Relaxed structures from a DFT study of Al(CH3)Cl adsorbed on Mo(110)

They can include metastable forms and reference structures, such as a clean host or a free molecule. Learned potentials proposed many of the starting structures, and made any amorphous part.

A slab (AlCClH3Mo64), relaxed in rev-vdW-DF2 with the first 32 atoms held:
70
Lattice="10.9074 0 0 -3.6358 10.2836 0 0 0 25" pbc="T T F"
Mo 0 0 6
Mo 2.727 0 6
Mo 5.454 0 6
Mo 8.181 0 6
Mo -0.909 2.571 6
Mo 1.818 2.571 6
Mo 4.545 2.571 6
Mo 7.272 2.571 6
Mo -1.818 5.142 6
Mo 0.909 5.142 6
Mo 3.636 5.142 6
Mo 6.363 5.142 6
Mo -2.727 7.713 6
Mo 0 7.713 6
Mo 2.727 7.713 6
Mo 5.454 7.713 6
Mo 0.909 1.285 8.226
Mo 3.636 1.285 8.226
Mo 6.363 1.285 8.226
Mo 9.089 1.285 8.226
Mo 0 3.856 8.226
Mo 2.727 3.856 8.226
Mo 5.454 3.856 8.226
Mo 8.181 3.856 8.226
Mo -0.909 6.427 8.226
Mo 1.818 6.427 8.226
Mo 4.545 6.427 8.226
Mo 7.272 6.427 8.226
Mo -1.818 8.998 8.226
Mo 0.909 8.998 8.226
Mo 3.636 8.998 8.226
Mo 6.363 8.998 8.226
Mo 8.192 0.005 10.45
Mo 4.547 2.587 10.445
Mo 7.281 2.589 10.436
Mo 8.163 7.708 10.448
Mo 2.731 0.001 10.482
Mo -0.904 2.569 10.46
Mo 1.824 2.566 10.471
Mo -1.812 5.147 10.465
Mo 0.909 5.141 10.459
Mo 3.64 5.138 10.458
Mo 6.361 5.145 10.465
Mo -0.012 7.716 10.472
Mo 2.725 7.706 10.452
Mo 5.452 7.714 10.46
Mo 1.801 10.278 10.473
Mo 7.272 10.279 10.463
Mo 0.833 1.332 12.606
Mo 9.082 1.261 12.624
Mo 6.372 1.351 12.562
Mo 2.73 3.831 12.603
Mo -0.006 3.858 12.613
Mo 5.438 3.86 12.622
Mo 8.169 3.853 12.588
Mo -0.908 6.417 12.59
Mo 1.822 6.419 12.602
Mo 4.542 6.419 12.605
Mo 7.28 6.426 12.6
Mo -1.857 9.02 12.627
Mo 3.65 8.958 12.622
Mo 6.37 8.996 12.612
Mo 3.616 1.309 12.671
Mo 0.97 8.938 12.659
Cl -0.427 9.845 14.571
Al 2.568 10.215 14.759
C 2.39 10.266 16.71
H 5.299 0.748 17.021
H 2.061 9.293 17.104
H 6.996 0.229 17.168

A slab (AlCClH3Mo64), relaxed in rev-vdW-DF2 with the first 32 atoms held:
70
Lattice="10.9074 0 0 -3.6358 10.2836 0 0 0 25" pbc="T T F"
Mo 0 0 6
Mo 2.727 0 6
Mo 5.454 0 6
Mo 8.181 0 6
Mo -0.909 2.571 6
Mo 1.818 2.571 6
Mo 4.545 2.571 6
Mo 7.272 2.571 6
Mo -1.818 5.142 6
Mo 0.909 5.142 6
Mo 3.636 5.142 6
Mo 6.363 5.142 6
Mo -2.727 7.713 6
Mo 0 7.713 6
Mo 2.727 7.713 6
Mo 5.454 7.713 6
Mo 0.909 1.285 8.226
Mo 3.636 1.285 8.226
Mo 6.363 1.285 8.226
Mo 9.089 1.285 8.226
Mo 0 3.856 8.226
Mo 2.727 3.856 8.226
Mo 5.454 3.856 8.226
Mo 8.181 3.856 8.226
Mo -0.909 6.427 8.226
Mo 1.818 6.427 8.226
Mo 4.545 6.427 8.226
Mo 7.272 6.427 8.226
Mo -1.818 8.998 8.226
Mo 0.909 8.998 8.226
Mo 3.636 8.998 8.226
Mo 6.363 8.998 8.226
Mo 9.989 2.549 10.433
Mo 2.745 7.729 10.433
Mo 2.726 0.002 10.464
Mo 5.451 0.001 10.467
Mo 8.181 0 10.457
Mo 1.82 2.572 10.463
Mo 4.537 2.576 10.474
Mo 7.27 2.574 10.467
Mo 3.635 5.139 10.463
Mo 6.36 5.142 10.464
Mo 9.087 5.139 10.465
Mo 0.89 5.155 10.463
Mo -2.704 7.697 10.484
Mo 0.002 7.716 10.465
Mo 5.458 7.712 10.459
Mo -3.634 10.279 10.459
Mo 0.923 1.281 12.614
Mo 3.628 1.297 12.602
Mo 6.375 1.277 12.606
Mo 9.096 1.289 12.591
Mo -0.03 3.809 12.553
Mo 8.167 3.85 12.604
Mo 5.44 3.86 12.602
Mo 4.554 6.416 12.614
Mo 7.255 6.416 12.583
Mo 1.853 6.471 12.553
Mo -1.813 9.017 12.583
Mo 0.911 9.013 12.604
Mo 3.635 8.991 12.591
Mo 6.351 9.006 12.602
Mo 2.701 3.875 12.657
Mo -0.898 6.419 12.808
Al 0.756 5.251 14.707
H -1.72 7 14.733
C -0.897 6.418 15.235
H -1.425 5.688 15.868
H -0.385 7.159 15.869
Cl 1.569 4.67 16.588

A slab (AlCClH3Mo64), relaxed in rev-vdW-DF2 with the first 32 atoms held:
70
Lattice="10.9074 0 0 -3.6358 10.2836 0 0 0 25" pbc="T T F"
Mo 0 0 6
Mo 2.727 0 6
Mo 5.454 0 6
Mo 8.181 0 6
Mo -0.909 2.571 6
Mo 1.818 2.571 6
Mo 4.545 2.571 6
Mo 7.272 2.571 6
Mo -1.818 5.142 6
Mo 0.909 5.142 6
Mo 3.636 5.142 6
Mo 6.363 5.142 6
Mo -2.727 7.713 6
Mo 0 7.713 6
Mo 2.727 7.713 6
Mo 5.454 7.713 6
Mo 0.909 1.285 8.226
Mo 3.636 1.285 8.226
Mo 6.363 1.285 8.226
Mo 9.089 1.285 8.226
Mo 0 3.856 8.226
Mo 2.727 3.856 8.226
Mo 5.454 3.856 8.226
Mo 8.181 3.856 8.226
Mo -0.909 6.427 8.226
Mo 1.818 6.427 8.226
Mo 4.545 6.427 8.226
Mo 7.272 6.427 8.226
Mo -1.818 8.998 8.226
Mo 0.909 8.998 8.226
Mo 3.636 8.998 8.226
Mo 6.363 8.998 8.226
Mo 8.182 0.016 10.442
Mo 4.538 2.561 10.436
Mo 0.894 5.136 10.442
Mo 6.364 5.141 10.45
Mo -2.72 7.723 10.436
Mo 10.905 0.003 10.466
Mo 1.814 2.573 10.466
Mo 7.275 2.563 10.457
Mo 9.993 2.575 10.472
Mo -1.81 5.141 10.457
Mo 3.621 5.15 10.474
Mo 0.006 7.708 10.467
Mo 2.735 7.707 10.49
Mo 5.441 7.724 10.474
Mo -0.904 10.28 10.455
Mo 1.825 10.279 10.467
Mo 0.916 1.281 12.598
Mo 3.643 1.301 12.599
Mo 6.389 1.26 12.614
Mo 9.082 1.291 12.605
Mo 5.429 3.825 12.594
Mo -0.007 3.861 12.605
Mo 2.714 3.857 12.595
Mo 8.164 3.868 12.65
Mo -0.876 6.411 12.614
Mo 1.79 6.447 12.638
Mo 7.293 6.461 12.594
Mo -1.83 8.986 12.598
Mo 3.608 9.018 12.638
Mo 6.358 9.011 12.595
Mo 0.825 9.057 12.611
Mo 4.651 6.352 12.707
Cl 3.262 7.334 14.539
Al 6.443 5.086 14.699
C 6.407 5.11 16.662
H 5.489 4.632 17.038
H 6.436 6.144 17.037
H 7.271 4.569 17.076

A slab (AlCClH3Mo64), relaxed in rev-vdW-DF2 with the first 32 atoms held:
70
Lattice="10.9074 0 0 -3.6358 10.2836 0 0 0 25" pbc="T T F"
Mo 0 0 6
Mo 2.727 0 6
Mo 5.454 0 6
Mo 8.181 0 6
Mo -0.909 2.571 6
Mo 1.818 2.571 6
Mo 4.545 2.571 6
Mo 7.272 2.571 6
Mo -1.818 5.142 6
Mo 0.909 5.142 6
Mo 3.636 5.142 6
Mo 6.363 5.142 6
Mo -2.727 7.713 6
Mo 0 7.713 6
Mo 2.727 7.713 6
Mo 5.454 7.713 6
Mo 0.909 1.285 8.226
Mo 3.636 1.285 8.226
Mo 6.363 1.285 8.226
Mo 9.089 1.285 8.226
Mo 0 3.856 8.226
Mo 2.727 3.856 8.226
Mo 5.454 3.856 8.226
Mo 8.181 3.856 8.226
Mo -0.909 6.427 8.226
Mo 1.818 6.427 8.226
Mo 4.545 6.427 8.226
Mo 7.272 6.427 8.226
Mo -1.818 8.998 8.226
Mo 0.909 8.998 8.226
Mo 3.636 8.998 8.226
Mo 6.363 8.998 8.226
Mo 8.192 0.005 10.449
Mo 4.547 2.587 10.445
Mo 7.28 2.588 10.437
Mo 8.163 7.708 10.448
Mo 2.731 0.001 10.482
Mo -0.904 2.569 10.46
Mo 1.823 2.566 10.471
Mo -1.812 5.147 10.465
Mo 0.909 5.141 10.459
Mo 3.64 5.138 10.458
Mo 6.361 5.145 10.465
Mo -0.012 7.716 10.472
Mo 2.725 7.706 10.451
Mo 5.453 7.714 10.459
Mo 1.801 10.278 10.473
Mo 7.272 10.279 10.463
Mo 0.833 1.331 12.606
Mo 9.082 1.26 12.624
Mo 6.371 1.351 12.563
Mo 2.73 3.831 12.603
Mo -0.007 3.858 12.613
Mo 5.438 3.859 12.622
Mo 8.169 3.853 12.588
Mo -0.908 6.417 12.59
Mo 1.822 6.42 12.602
Mo 4.543 6.419 12.605
Mo 7.28 6.425 12.6
Mo -1.856 9.021 12.627
Mo 3.651 8.957 12.62
Mo 6.37 8.996 12.613
Mo 3.616 1.309 12.671
Mo 0.97 8.937 12.659
Cl -0.426 9.846 14.571
Al 2.576 10.209 14.759
C 2.395 10.255 16.71
H 5.388 0.806 17.026
H 1.963 9.318 17.09
H 7.02 0.107 17.174
